Relaxed crystal structures

La5Al2 (Ibam), relaxed in r2SCAN:
{"group": "Ibam", "cell": {"a": 8.248, "b": 15.369, "c": 6.947}, "sites": [["La", "4a", 0, 0, 0.25], ["La", "8g", 0, 0.2438, 0.25], ["La", "8j", 0.1599, 0.4189, 0], ["Al", "8j", 0.2374, 0.624, 0]]}

La5Al2 (C2/c), relaxed in r2SCAN:
{"group": "C2/c", "cell": {"a": 16.955, "b": 5.702, "c": 9.241, "beta": 99.24}, "sites": [["La", "8f", 0.106, 0.226, 0.4482], ["La", "8f", 0.2225, 0.6442, 0.3411], ["La", "4e", 0, 0.7847, 0.25], ["Al", "8f", 0.0905, 0.278, 0.1025]]}

La5B2 (C2/c), no spin, relaxed in r2SCAN:
{"group": "C2/c", "cell": {"a": 15.573, "b": 6.617, "c": 7.376, "beta": 96.28}, "sites": [["La", "8f", 0.0934, 0.0883, 0.4211], ["La", "8f", 0.2135, 0.6114, 0.3171], ["La", "4e", 0, 0.5498, 0.25], ["B", "8f", 0.1115, 0.2978, 0.0906]]}

ZrZnAl2 (P4/mmm), no spin, relaxed in r2SCAN:
{"group": "P4/mmm", "cell": {"a": 4.077, "c": 4.021}, "sites": [["Zr", "1a", 0, 0, 0], ["Al", "2e", 0, 0.5, 0.5], ["Zn", "1c", 0.5, 0.5, 0]]}
